Relaxed structures from a DFT study of Co at the coincidence interface of Mo(110) with Ti-terminated TiN(111)

They can include metastable forms and reference structures, such as a clean host or a free molecule. Learned potentials proposed many of the starting structures, and made any amorphous part.

A periodic cell (CoMo83N39Ti52, net moment 2.1 μB), relaxed in r2SCAN with the first 40 atoms held:
175
Lattice="7.2762 2.5725 0 -1.819 12.8626 0 1.4082 1.3979 23.1221" pbc="T T T"
N 3.259 3.461 18.85
N 6.189 3.461 18.849
N 0.016 13.747 18.849
N 1.681 6.017 18.855
N 4.643 6.024 18.851
N 7.595 6.029 18.851
N 3.031 8.578 18.867
N 5.992 8.583 18.862
N 7.358 11.148 18.868
N 1.496 11.155 18.86
N 4.421 11.15 18.865
N 2.935 13.741 18.851
N 5.852 13.734 18.855
Ti 1.846 2.611 20.042
Ti 4.768 2.605 20.049
Ti 3.209 5.189 20.025
Ti 6.176 5.189 20.032
Ti 1.546 7.737 20.031
Ti 4.521 7.745 20.024
Ti 7.502 7.755 20.022
Ti 2.92 10.304 20.05
Ti 5.861 10.306 20.041
Ti -0.001 10.304 20.053
Ti 1.472 12.885 20.053
Ti 4.369 12.88 20.054
Ti 5.852 15.462 20.052
Mo 3.229 3.897 22.427
Mo 5.931 3.897 22.409
Mo 2.426 6.517 22.389
Mo 5.132 6.501 22.402
Mo 7.82 6.482 22.423
Mo 1.534 9.121 22.399
Mo 4.26 9.118 22.399
Mo 6.982 9.105 22.392
Mo 0.562 11.66 22.371
Mo 3.323 11.675 22.378
Mo 6.073 11.687 22.39
Mo -0.437 14.193 22.389
Mo 2.311 14.204 22.375
Mo 5.072 14.217 22.37
Mo 0.96 1.243 1.5
Mo 0.063 3.824 1.528
Mo 2.783 3.821 1.522
Mo 5.507 3.82 1.509
Mo 1.902 6.397 1.512
Mo 4.621 6.397 1.526
Mo 0.985 8.976 1.477
Mo 3.72 8.974 1.484
Mo 6.451 8.97 1.497
Mo 0.058 11.543 1.471
Mo 2.791 11.548 1.47
Mo 5.526 11.551 1.472
Mo 1.872 14.107 1.489
Mo 4.602 14.112 1.478
Mo 1.892 2.537 3.73
Mo 4.618 2.536 3.727
Mo 0.979 5.113 3.732
Mo 3.712 5.11 3.735
Mo 6.442 5.108 3.735
Mo 0.072 7.686 3.713
Mo 2.796 7.687 3.722
Mo 5.525 7.688 3.727
Mo -0.838 10.258 3.707
Mo 1.893 10.259 3.708
Mo 4.621 10.259 3.71
Mo 0.977 12.829 3.714
Mo 3.709 12.83 3.709
Mo 5.526 15.402 3.719
Mo 0.983 8.976 5.941
Mo 2.806 11.55 5.946
Mo 5.534 11.549 5.941
Mo 0.998 1.247 5.976
Mo 0.075 3.827 5.966
Mo 2.804 3.826 5.97
Mo 5.537 3.825 5.972
Mo 1.896 6.402 5.957
Mo 4.622 6.4 5.962
Mo 3.715 8.979 5.954
Mo 6.438 8.98 5.96
Mo 0.084 11.545 5.958
Mo 1.902 14.117 5.962
Mo 4.633 14.118 5.955
Mo 1.909 2.537 8.203
Mo 4.644 2.541 8.2
Mo 0.975 5.11 8.189
Mo 3.712 5.109 8.198
Mo 6.448 5.107 8.2
Mo 0.07 7.692 8.153
Mo 2.791 7.689 8.168
Mo 5.52 7.688 8.18
Mo -0.807 10.266 8.169
Mo 1.917 10.265 8.176
Mo 4.604 10.286 8.175
Mo 1.04 12.823 8.206
Mo 3.747 12.851 8.164
Mo 5.563 15.407 8.201
Mo 1.045 1.255 10.413
Mo 2.786 3.815 10.409
Mo 5.554 3.823 10.415
Mo 1.836 6.366 10.384
Mo 4.572 6.358 10.388
Mo 7.31 6.373 10.4
Mo 0.983 8.998 10.39
Mo 3.677 8.961 10.392
Mo 6.396 8.953 10.387
Mo 0.191 11.583 10.385
Co 2.882 11.597 10.365
Mo 5.54 11.56 10.374
Mo 1.989 14.131 10.396
Mo 4.706 14.126 10.394
Ti 1.807 2.597 12.725
Ti 4.702 2.588 12.72
Ti 0.339 5.178 12.733
Ti 3.271 5.176 12.728
Ti 6.183 5.174 12.728
Ti 4.659 7.752 12.739
Ti 2.986 10.307 12.699
Ti 1.403 12.876 12.711
Ti 4.353 12.87 12.736
Ti 5.783 15.454 12.73
Ti 1.693 7.745 12.754
Ti 0.016 10.296 12.755
Ti 5.984 10.305 12.759
N 3.252 1.734 13.924
N 1.772 4.329 13.916
N 4.695 4.321 13.921
N 7.611 4.315 13.927
N 0.217 6.901 13.914
N 3.172 6.907 13.908
N 6.115 6.907 13.91
N 1.565 9.466 13.915
N 4.516 9.475 13.907
N 0.001 12.021 13.932
N 2.932 12.023 13.896
N 5.88 12.026 13.934
N 4.355 14.591 13.928
Ti 3.221 3.463 15.126
Ti 6.143 3.456 15.125
Ti 1.698 6.047 15.131
Ti 4.634 6.045 15.128
Ti 7.568 6.04 15.127
Ti 0.13 8.605 15.136
Ti 3.082 8.615 15.128
Ti 6.03 8.616 15.132
Ti 1.511 11.17 15.117
Ti 4.446 11.171 15.121
Ti -0.024 13.745 15.124
Ti 2.903 13.737 15.117
Ti 5.841 13.738 15.13
N 1.79 2.598 16.383
N 4.717 2.596 16.386
N 3.195 5.169 16.38
N 6.133 5.171 16.38
N 1.626 7.743 16.388
N 4.576 7.743 16.383
N 7.525 7.743 16.381
N 0.064 10.312 16.395
N 3.002 10.313 16.391
N 5.949 10.314 16.39
N 1.474 12.883 16.391
N 4.401 12.882 16.392
N 5.824 15.457 16.39
Ti 1.747 4.311 17.646
Ti 3.121 6.874 17.64
Ti 6.073 6.88 17.643
Ti 1.56 9.438 17.647
Ti 4.501 9.438 17.642
Ti 7.447 9.44 17.643
Ti 2.973 12.016 17.648
Ti 5.901 12.011 17.649
Ti 4.692 4.314 17.651
Ti 7.631 4.315 17.654
Ti 0.047 12.02 17.651
Ti 1.469 14.602 17.652
Ti 4.396 14.598 17.653

A periodic cell (CoMo83N39Ti52, net moment 2.1 μB), relaxed in r2SCAN with the first 40 atoms held:
175
Lattice="7.2762 2.5725 0 -1.819 12.8626 0 1.4082 1.3979 23.1221" pbc="T T T"
N 3.259 3.461 18.85
N 6.189 3.461 18.849
N 0.016 13.747 18.849
N 1.681 6.017 18.855
N 4.643 6.024 18.851
N 7.595 6.029 18.851
N 3.031 8.578 18.867
N 5.992 8.583 18.862
N 7.358 11.148 18.868
N 1.496 11.155 18.86
N 4.421 11.15 18.865
N 2.935 13.741 18.851
N 5.852 13.734 18.855
Ti 1.846 2.611 20.042
Ti 4.768 2.605 20.049
Ti 3.209 5.189 20.025
Ti 6.176 5.189 20.032
Ti 1.546 7.737 20.031
Ti 4.521 7.745 20.024
Ti 7.502 7.755 20.022
Ti 2.92 10.304 20.05
Ti 5.861 10.306 20.041
Ti -0.001 10.304 20.053
Ti 1.472 12.885 20.053
Ti 4.369 12.88 20.054
Ti 5.852 15.462 20.052
Mo 3.229 3.897 22.427
Mo 5.931 3.897 22.409
Mo 2.426 6.517 22.389
Mo 5.132 6.501 22.402
Mo 7.82 6.482 22.423
Mo 1.534 9.121 22.399
Mo 4.26 9.118 22.399
Mo 6.982 9.105 22.392
Mo 0.562 11.66 22.371
Mo 3.323 11.675 22.378
Mo 6.073 11.687 22.39
Mo -0.437 14.193 22.389
Mo 2.311 14.204 22.375
Mo 5.072 14.217 22.37
Mo 0.968 1.246 1.499
Mo 0.071 3.825 1.529
Mo 2.791 3.823 1.521
Mo 5.516 3.82 1.51
Mo 1.909 6.398 1.512
Mo 4.63 6.398 1.524
Mo 0.992 8.978 1.476
Mo 3.727 8.975 1.485
Mo 6.459 8.973 1.497
Mo 0.065 11.545 1.472
Mo 2.799 11.549 1.47
Mo 5.534 11.551 1.472
Mo 1.879 14.108 1.49
Mo 4.61 14.113 1.479
Mo 1.907 2.537 3.733
Mo 4.631 2.538 3.725
Mo 0.994 5.115 3.731
Mo 3.725 5.112 3.734
Mo 6.455 5.11 3.735
Mo 0.086 7.688 3.715
Mo 2.812 7.688 3.719
Mo 5.538 7.689 3.726
Mo -0.821 10.259 3.707
Mo 1.907 10.26 3.707
Mo 4.636 10.261 3.712
Mo 0.993 12.831 3.714
Mo 3.723 12.831 3.709
Mo 5.54 15.402 3.721
Mo 1.008 8.98 5.943
Mo 3.735 8.977 5.943
Mo 0.105 11.55 5.949
Mo 5.555 11.552 5.945
Mo 1.014 1.255 5.97
Mo 0.095 3.83 5.965
Mo 2.825 3.829 5.969
Mo 5.556 3.829 5.97
Mo 1.912 6.409 5.963
Mo 4.645 6.403 5.961
Mo 6.466 8.98 5.957
Mo 2.832 11.549 5.954
Mo 1.931 14.113 5.971
Mo 4.653 14.119 5.958
Mo 1.933 2.538 8.201
Mo 4.669 2.542 8.201
Mo 1.003 5.115 8.188
Mo 3.736 5.11 8.195
Mo 6.473 5.111 8.202
Mo 0.079 7.713 8.175
Mo 2.821 7.693 8.16
Mo 5.545 7.691 8.178
Mo -0.774 10.277 8.162
Mo 1.946 10.267 8.161
Mo 4.667 10.268 8.173
Mo 1.045 12.838 8.194
Mo 3.798 12.827 8.197
Mo 5.584 15.409 8.196
Mo 1.068 1.267 10.415
Mo 2.814 3.814 10.408
Mo 5.574 3.83 10.414
Mo 1.876 6.378 10.38
Mo 4.595 6.372 10.387
Mo 7.341 6.369 10.396
Mo 1.009 8.979 10.384
Mo 3.733 8.991 10.398
Mo 6.433 8.953 10.384
Mo 0.194 11.563 10.382
Mo 2.941 11.584 10.378
Co 5.627 11.589 10.361
Mo 2.013 14.13 10.408
Mo 4.766 14.144 10.382
Ti 1.809 2.6 12.728
Ti 4.705 2.596 12.725
Ti 0.326 5.183 12.73
Ti 3.265 5.181 12.728
Ti 6.183 5.178 12.726
Ti 4.647 7.753 12.747
Ti 0.015 10.3 12.747
Ti 5.944 10.314 12.698
Ti 1.414 12.881 12.735
Ti 4.32 12.875 12.711
Ti 5.782 15.451 12.723
Ti 1.667 7.743 12.753
Ti 2.965 10.296 12.768
N 3.249 1.74 13.931
N 1.765 4.334 13.912
N 4.692 4.326 13.92
N 7.61 4.318 13.925
N 0.189 6.91 13.899
N 3.161 6.907 13.91
N 6.108 6.91 13.908
N 1.545 9.459 13.934
N 4.512 9.473 13.911
N -0.002 12.02 13.931
N 2.927 12.024 13.934
N 5.864 12.028 13.894
N 4.348 14.594 13.925
Ti 3.216 3.466 15.126
Ti 6.143 3.461 15.126
Ti 1.69 6.047 15.128
Ti 4.63 6.048 15.128
Ti 7.563 6.044 15.126
Ti 0.11 8.604 15.121
Ti 3.072 8.61 15.137
Ti 6.021 8.62 15.125
Ti 1.497 11.168 15.134
Ti 4.448 11.174 15.12
Ti -0.03 13.745 15.126
Ti 2.901 13.743 15.124
Ti 5.831 13.737 15.117
N 1.787 2.6 16.383
N 4.715 2.598 16.385
N 3.189 5.173 16.379
N 6.13 5.172 16.38
N 1.617 7.742 16.386
N 4.572 7.744 16.384
N 7.521 7.745 16.379
N 0.055 10.309 16.393
N 2.999 10.313 16.395
N 5.942 10.314 16.389
N 1.471 12.885 16.393
N 4.4 12.882 16.392
N 5.821 15.458 16.389
Ti 1.745 4.312 17.646
Ti 4.691 4.314 17.649
Ti 3.119 6.873 17.642
Ti 6.071 6.88 17.641
Ti 1.557 9.436 17.647
Ti 4.498 9.438 17.646
Ti 7.444 9.442 17.64
Ti 5.9 12.013 17.647
Ti 7.629 4.316 17.654
Ti 0.043 12.02 17.652
Ti 2.971 12.016 17.65
Ti 1.467 14.604 17.655
Ti 4.396 14.598 17.651

A periodic cell (CoMo83N39Ti52, net moment 2.1 μB), relaxed in r2SCAN with the first 40 atoms held:
175
Lattice="7.2762 2.5725 0 -1.819 12.8626 0 1.4082 1.3979 23.1221" pbc="T T T"
N 3.259 3.461 18.85
N 6.189 3.461 18.849
N 0.016 13.747 18.849
N 1.681 6.017 18.855
N 4.643 6.024 18.851
N 7.595 6.029 18.851
N 3.031 8.578 18.867
N 5.992 8.583 18.862
N 7.358 11.148 18.868
N 1.496 11.155 18.86
N 4.421 11.15 18.865
N 2.935 13.741 18.851
N 5.852 13.734 18.855
Ti 1.846 2.611 20.042
Ti 4.768 2.605 20.049
Ti 3.209 5.189 20.025
Ti 6.176 5.189 20.032
Ti 1.546 7.737 20.031
Ti 4.521 7.745 20.024
Ti 7.502 7.755 20.022
Ti 2.92 10.304 20.05
Ti 5.861 10.306 20.041
Ti -0.001 10.304 20.053
Ti 1.472 12.885 20.053
Ti 4.369 12.88 20.054
Ti 5.852 15.462 20.052
Mo 3.229 3.897 22.427
Mo 5.931 3.897 22.409
Mo 2.426 6.517 22.389
Mo 5.132 6.501 22.402
Mo 7.82 6.482 22.423
Mo 1.534 9.121 22.399
Mo 4.26 9.118 22.399
Mo 6.982 9.105 22.392
Mo 0.562 11.66 22.371
Mo 3.323 11.675 22.378
Mo 6.073 11.687 22.39
Mo -0.437 14.193 22.389
Mo 2.311 14.204 22.375
Mo 5.072 14.217 22.37
Mo 0.954 1.244 1.499
Mo 0.055 3.823 1.529
Mo 2.774 3.822 1.52
Mo 5.499 3.818 1.51
Mo 1.893 6.397 1.514
Mo 4.613 6.396 1.525
Mo 0.979 8.976 1.476
Mo 3.713 8.973 1.485
Mo 6.445 8.97 1.497
Mo 0.05 11.543 1.472
Mo 2.784 11.549 1.47
Mo 5.519 11.549 1.473
Mo 1.865 14.107 1.488
Mo 4.596 14.111 1.476
Mo 1.879 2.535 3.732
Mo 4.605 2.538 3.724
Mo 0.967 5.112 3.732
Mo 3.699 5.11 3.735
Mo 6.428 5.109 3.733
Mo 0.056 7.686 3.717
Mo 2.783 7.687 3.722
Mo 5.511 7.686 3.728
Mo -0.85 10.258 3.707
Mo 1.879 10.257 3.706
Mo 4.608 10.257 3.708
Mo 0.964 12.829 3.714
Mo 3.693 12.829 3.709
Mo 5.51 15.4 3.719
Mo 0.965 8.979 5.949
Mo 0.059 11.548 5.949
Mo 2.786 11.547 5.942
Mo 5.509 11.549 5.94
Mo 0.97 1.254 5.965
Mo 0.055 3.826 5.967
Mo 2.786 3.825 5.971
Mo 5.521 3.819 5.978
Mo 1.876 6.4 5.958
Mo 4.603 6.399 5.962
Mo 3.688 8.98 5.956
Mo 6.425 8.974 5.953
Mo 1.883 14.117 5.96
Mo 4.613 14.116 5.961
Mo 1.884 2.536 8.202
Mo 4.623 2.542 8.205
Mo 0.953 5.11 8.192
Mo 3.688 5.106 8.197
Mo 6.425 5.106 8.202
Mo 0.043 7.691 8.157
Mo 2.766 7.69 8.17
Mo 5.493 7.686 8.18
Mo -0.836 10.264 8.18
Mo 1.857 10.288 8.18
Mo 4.599 10.264 8.15
Mo 3.712 12.838 8.177
Mo 0.99 12.85 8.168
Mo 5.557 15.393 8.211
Mo 1.021 1.256 10.404
Mo 2.765 3.81 10.412
Mo 5.529 3.814 10.413
Mo 1.812 6.355 10.384
Mo 4.54 6.365 10.391
Mo 7.28 6.375 10.401
Mo 6.359 8.944 10.388
Mo 0.928 8.975 10.393
Mo 3.643 8.964 10.395
Co 0.134 11.599 10.378
Mo 2.808 11.573 10.368
Mo 5.524 11.584 10.375
Mo 1.929 14.114 10.403
Mo 4.704 14.154 10.393
Ti 1.805 2.588 12.718
Ti 4.704 2.592 12.726
Ti 0.349 5.173 12.732
Ti 3.273 5.174 12.729
Ti 6.183 5.171 12.725
Ti 1.707 7.746 12.748
Ti 4.676 7.745 12.742
Ti 0.041 10.3 12.702
Ti 1.432 12.87 12.727
Ti 4.356 12.871 12.741
Ti 5.775 15.451 12.715
Ti 3.029 10.295 12.766
Ti 6.009 10.307 12.757
N 3.259 1.729 13.924
N 1.777 4.324 13.916
N 4.696 4.318 13.922
N 7.615 4.31 13.921
N 0.229 6.902 13.911
N 3.181 6.904 13.909
N 6.124 6.902 13.913
N 1.572 9.466 13.916
N 4.545 9.466 13.921
N 0.008 12.019 13.898
N 2.948 12.022 13.935
N 5.902 12.033 13.916
N 4.358 14.592 13.93
Ti 3.222 3.457 15.124
Ti 6.15 3.457 15.125
Ti 1.703 6.044 15.13
Ti 4.641 6.04 15.129
Ti 7.574 6.035 15.127
Ti 0.142 8.608 15.129
Ti 3.092 8.61 15.137
Ti 6.038 8.617 15.133
Ti 1.511 11.167 15.12
Ti 4.467 11.174 15.133
Ti -0.02 13.738 15.117
Ti 2.914 13.737 15.127
Ti 5.856 13.74 15.114
N 1.793 2.596 16.383
N 4.72 2.595 16.386
N 3.199 5.168 16.38
N 6.137 5.169 16.381
N 1.631 7.741 16.388
N 4.582 7.741 16.384
N 7.532 7.74 16.381
N 0.067 10.312 16.392
N 3.01 10.313 16.393
N 5.958 10.314 16.392
N 1.477 12.882 16.389
N 4.41 12.884 16.393
N 5.828 15.456 16.388
Ti 1.749 4.311 17.647
Ti 3.122 6.874 17.642
Ti 6.075 6.878 17.642
Ti 1.563 9.438 17.645
Ti 4.503 9.437 17.646
Ti 7.449 9.441 17.642
Ti 0.048 12.02 17.649
Ti 5.904 12.012 17.648
Ti 4.693 4.313 17.651
Ti 7.633 4.313 17.651
Ti 2.974 12.015 17.65
Ti 1.469 14.602 17.654
Ti 4.399 14.597 17.652

A periodic cell (CoMo83N39Ti52, net moment 2.1 μB), relaxed in r2SCAN with the first 40 atoms held:
175
Lattice="7.2762 2.5725 0 -1.819 12.8626 0 1.4082 1.3979 23.1221" pbc="T T T"
N 3.259 3.461 18.85
N 6.189 3.461 18.849
N 0.016 13.747 18.849
N 1.681 6.017 18.855
N 4.643 6.024 18.851
N 7.595 6.029 18.851
N 3.031 8.578 18.867
N 5.992 8.583 18.862
N 7.358 11.148 18.868
N 1.496 11.155 18.86
N 4.421 11.15 18.865
N 2.935 13.741 18.851
N 5.852 13.734 18.855
Ti 1.846 2.611 20.042
Ti 4.768 2.605 20.049
Ti 3.209 5.189 20.025
Ti 6.176 5.189 20.032
Ti 1.546 7.737 20.031
Ti 4.521 7.745 20.024
Ti 7.502 7.755 20.022
Ti 2.92 10.304 20.05
Ti 5.861 10.306 20.041
Ti -0.001 10.304 20.053
Ti 1.472 12.885 20.053
Ti 4.369 12.88 20.054
Ti 5.852 15.462 20.052
Mo 3.229 3.897 22.427
Mo 5.931 3.897 22.409
Mo 2.426 6.517 22.389
Mo 5.132 6.501 22.402
Mo 7.82 6.482 22.423
Mo 1.534 9.121 22.399
Mo 4.26 9.118 22.399
Mo 6.982 9.105 22.392
Mo 0.562 11.66 22.371
Mo 3.323 11.675 22.378
Mo 6.073 11.687 22.39
Mo -0.437 14.193 22.389
Mo 2.311 14.204 22.375
Mo 5.072 14.217 22.37
Mo 0.948 1.242 1.498
Mo 0.048 3.821 1.529
Mo 2.768 3.82 1.522
Mo 5.494 3.817 1.51
Mo 1.888 6.394 1.513
Mo 4.605 6.394 1.524
Mo 0.974 8.971 1.476
Mo 3.708 8.97 1.487
Mo 6.438 8.965 1.498
Mo 0.045 11.54 1.472
Mo 2.778 11.544 1.469
Mo 5.514 11.545 1.472
Mo 1.858 14.106 1.489
Mo 4.589 14.109 1.477
Mo 1.863 2.534 3.732
Mo 4.59 2.533 3.723
Mo 0.954 5.107 3.735
Mo 3.685 5.106 3.735
Mo 6.412 5.104 3.733
Mo 0.048 7.681 3.716
Mo 2.773 7.68 3.724
Mo 5.503 7.681 3.731
Mo -0.86 10.251 3.705
Mo 1.871 10.252 3.707
Mo 4.598 10.253 3.709
Mo 0.951 12.824 3.711
Mo 3.685 12.825 3.707
Mo 5.497 15.398 3.718
Mo 0.951 8.96 5.949
Mo 3.682 8.964 5.947
Mo 0.042 11.541 5.946
Mo 2.768 11.538 5.942
Mo 5.504 11.533 5.949
Mo 0.953 1.252 5.966
Mo 0.037 3.823 5.97
Mo 2.769 3.822 5.971
Mo 5.494 3.83 5.977
Mo 1.857 6.392 5.962
Mo 4.583 6.396 5.973
Mo 6.406 8.965 5.955
Mo 1.867 14.113 5.957
Mo 4.592 14.113 5.951
Mo 4.572 10.245 8.15
Mo 1.86 10.25 8.144
Mo 1.862 2.537 8.202
Mo 4.594 2.541 8.198
Mo 0.925 5.095 8.191
Mo 3.638 5.117 8.218
Mo 6.399 5.106 8.213
Mo 0.04 7.654 8.192
Mo 2.736 7.674 8.201
Mo 5.471 7.676 8.194
Mo -0.86 10.252 8.154
Mo 0.96 12.834 8.175
Mo 3.693 12.83 8.163
Mo 5.508 15.406 8.185
Mo 1.006 1.279 10.411
Mo 2.75 3.836 10.406
Mo 5.521 3.846 10.413
Co 1.755 6.349 10.417
Mo 4.494 6.357 10.402
Mo 7.295 6.411 10.408
Mo 3.57 8.905 10.396
Mo 6.323 8.928 10.389
Mo 0.866 8.951 10.399
Mo 5.456 11.535 10.381
Mo 0.094 11.582 10.362
Mo 2.781 11.559 10.358
Mo 1.938 14.142 10.398
Mo 4.667 14.149 10.38
Ti 1.814 2.603 12.72
Ti 4.706 2.593 12.725
Ti 0.352 5.187 12.731
Ti 3.284 5.175 12.715
Ti 6.191 5.176 12.724
Ti 1.727 7.734 12.711
Ti 4.696 7.749 12.739
Ti 0.055 10.288 12.747
Ti 1.427 12.872 12.734
Ti 4.367 12.867 12.745
Ti 5.789 15.451 12.729
Ti 3.04 10.295 12.756
Ti 6.022 10.311 12.761
N 3.262 1.736 13.928
N 1.782 4.326 13.917
N 4.703 4.322 13.921
N 7.62 4.317 13.925
N 0.241 6.905 13.902
N 3.194 6.905 13.898
N 6.135 6.902 13.912
N 1.587 9.452 13.913
N 4.553 9.467 13.915
N 0.015 12.018 13.928
N 2.952 12.02 13.926
N 5.904 12.028 13.929
N 4.363 14.594 13.93
Ti 3.227 3.464 15.123
Ti 6.154 3.456 15.124
Ti 1.71 6.048 15.119
Ti 4.644 6.042 15.122
Ti 7.577 6.04 15.125
Ti 0.152 8.601 15.132
Ti 3.095 8.608 15.126
Ti 6.047 8.615 15.13
Ti 1.521 11.17 15.129
Ti 4.471 11.17 15.136
Ti -0.015 13.743 15.122
Ti 2.916 13.738 15.123
Ti 5.855 13.737 15.126
N 1.796 2.598 16.384
N 4.723 2.597 16.386
N 3.202 5.171 16.378
N 6.14 5.171 16.38
N 1.636 7.739 16.386
N 4.586 7.742 16.383
N 7.537 7.742 16.38
N 0.072 10.31 16.395
N 3.013 10.31 16.394
N 5.961 10.312 16.394
N 1.481 12.882 16.392
N 4.411 12.883 16.396
N 5.83 15.458 16.39
Ti 1.75 4.311 17.646
Ti 4.695 4.314 17.65
Ti 3.123 6.874 17.639
Ti 6.076 6.88 17.642
Ti 1.565 9.437 17.645
Ti 4.505 9.437 17.645
Ti 7.45 9.441 17.641
Ti 5.907 12.012 17.649
Ti 7.634 4.314 17.654
Ti 0.049 12.02 17.651
Ti 2.976 12.015 17.651
Ti 1.471 14.601 17.654
Ti 4.399 14.598 17.653

A periodic cell (CoMo83N39Ti52, net moment 2 μB), relaxed in r2SCAN with the first 40 atoms held:
175
Lattice="7.2762 2.5725 0 -1.819 12.8626 0 1.4082 1.3979 23.1221" pbc="T T T"
N 3.259 3.461 18.85
N 6.189 3.461 18.849
N 0.016 13.747 18.849
N 1.681 6.017 18.855
N 4.643 6.024 18.851
N 7.595 6.029 18.851
N 3.031 8.578 18.867
N 5.992 8.583 18.862
N 7.358 11.148 18.868
N 1.496 11.155 18.86
N 4.421 11.15 18.865
N 2.935 13.741 18.851
N 5.852 13.734 18.855
Ti 1.846 2.611 20.042
Ti 4.768 2.605 20.049
Ti 3.209 5.189 20.025
Ti 6.176 5.189 20.032
Ti 1.546 7.737 20.031
Ti 4.521 7.745 20.024
Ti 7.502 7.755 20.022
Ti 2.92 10.304 20.05
Ti 5.861 10.306 20.041
Ti -0.001 10.304 20.053
Ti 1.472 12.885 20.053
Ti 4.369 12.88 20.054
Ti 5.852 15.462 20.052
Mo 3.229 3.897 22.427
Mo 5.931 3.897 22.409
Mo 2.426 6.517 22.389
Mo 5.132 6.501 22.402
Mo 7.82 6.482 22.423
Mo 1.534 9.121 22.399
Mo 4.26 9.118 22.399
Mo 6.982 9.105 22.392
Mo 0.562 11.66 22.371
Mo 3.323 11.675 22.378
Mo 6.073 11.687 22.39
Mo -0.437 14.193 22.389
Mo 2.311 14.204 22.375
Mo 5.072 14.217 22.37
Mo 0.952 1.243 1.499
Mo 0.052 3.822 1.527
Mo 2.772 3.82 1.522
Mo 5.498 3.818 1.509
Mo 1.892 6.392 1.513
Mo 4.612 6.395 1.525
Mo 0.978 8.972 1.477
Mo 3.712 8.969 1.485
Mo 6.443 8.968 1.499
Mo 0.049 11.541 1.471
Mo 2.784 11.545 1.47
Mo 5.518 11.547 1.471
Mo 1.864 14.106 1.487
Mo 4.593 14.111 1.478
Mo 1.872 2.533 3.729
Mo 4.597 2.535 3.726
Mo 0.965 5.108 3.735
Mo 3.694 5.106 3.737
Mo 6.423 5.105 3.734
Mo 0.057 7.682 3.714
Mo 2.783 7.682 3.721
Mo 5.51 7.681 3.729
Mo -0.851 10.253 3.705
Mo 1.878 10.252 3.707
Mo 4.607 10.253 3.711
Mo 0.959 12.826 3.712
Mo 3.692 12.825 3.706
Mo 5.506 15.397 3.716
Mo 0.055 11.542 5.947
Mo 2.781 11.543 5.942
Mo 5.509 11.539 5.942
Mo 0.963 1.258 5.972
Mo 0.05 3.824 5.975
Mo 2.78 3.824 5.972
Mo 5.513 3.824 5.969
Mo 1.869 6.394 5.96
Mo 4.598 6.393 5.965
Mo 0.97 8.96 5.952
Mo 3.694 8.961 5.952
Mo 6.423 8.965 5.952
Mo 1.878 14.116 5.96
Mo 4.607 14.115 5.952
Mo 1.879 10.251 8.148
Mo 4.593 10.25 8.145
Mo 1.876 2.537 8.211
Mo 4.612 2.543 8.197
Mo 0.947 5.104 8.203
Mo 3.678 5.097 8.195
Mo 6.393 5.12 8.219
Mo 0.033 7.674 8.162
Mo 2.783 7.654 8.204
Mo 5.486 7.675 8.205
Mo -0.84 10.256 8.152
Mo 0.978 12.837 8.175
Mo 3.706 12.834 8.165
Mo 5.523 15.408 8.191
Mo 1.026 1.287 10.412
Mo 2.799 3.855 10.413
Mo 5.535 3.85 10.411
Mo 1.802 6.355 10.394
Co 4.524 6.355 10.424
Mo 7.268 6.368 10.406
Mo 0.902 8.948 10.396
Mo 3.608 8.935 10.4
Mo 6.311 8.895 10.388
Mo 5.487 11.543 10.375
Mo 0.122 11.579 10.364
Mo 2.808 11.576 10.358
Mo 1.956 14.153 10.402
Mo 4.691 14.151 10.383
Ti 1.814 2.6 12.723
Ti 4.712 2.601 12.721
Ti 0.353 5.178 12.726
Ti 3.274 5.189 12.725
Ti 6.193 5.174 12.72
Ti 4.671 7.739 12.704
Ti 3.023 10.293 12.749
Ti 1.426 12.876 12.735
Ti 4.36 12.867 12.743
Ti 5.788 15.453 12.727
Ti 1.702 7.75 12.763
Ti 0.044 10.294 12.754
Ti 6.01 10.303 12.754
N 3.26 1.74 13.927
N 1.783 4.328 13.911
N 4.7 4.322 13.921
N 7.62 4.317 13.926
N 0.229 6.899 13.911
N 3.183 6.908 13.899
N 6.124 6.907 13.9
N 1.578 9.463 13.927
N 4.542 9.458 13.907
N 0.011 12.021 13.93
N 2.947 12.022 13.928
N 5.894 12.024 13.926
N 4.362 14.595 13.93
Ti 3.226 3.464 15.123
Ti 6.15 3.461 15.122
Ti 1.707 6.043 15.127
Ti 4.641 6.047 15.118
Ti 7.574 6.041 15.122
Ti 0.139 8.603 15.139
Ti 3.095 8.606 15.13
Ti 6.037 8.613 15.124
Ti 1.518 11.167 15.129
Ti 4.463 11.174 15.132
Ti -0.017 13.743 15.124
Ti 2.913 13.742 15.123
Ti 5.849 13.74 15.127
N 1.793 2.599 16.381
N 4.722 2.597 16.386
N 3.201 5.171 16.379
N 6.137 5.172 16.378
N 1.631 7.741 16.391
N 4.583 7.74 16.382
N 7.531 7.742 16.381
N 0.067 10.311 16.397
N 3.01 10.311 16.395
N 5.956 10.31 16.392
N 1.478 12.885 16.393
N 4.409 12.882 16.395
N 5.828 15.459 16.389
Ti 1.748 4.312 17.646
Ti 4.694 4.314 17.649
Ti 3.122 6.874 17.64
Ti 6.074 6.879 17.641
Ti 1.564 9.438 17.648
Ti 4.503 9.437 17.643
Ti 7.449 9.44 17.642
Ti 5.905 12.011 17.65
Ti 7.633 4.315 17.653
Ti 0.048 12.021 17.652
Ti 2.974 12.016 17.651
Ti 1.47 14.604 17.654
Ti 4.398 14.597 17.653
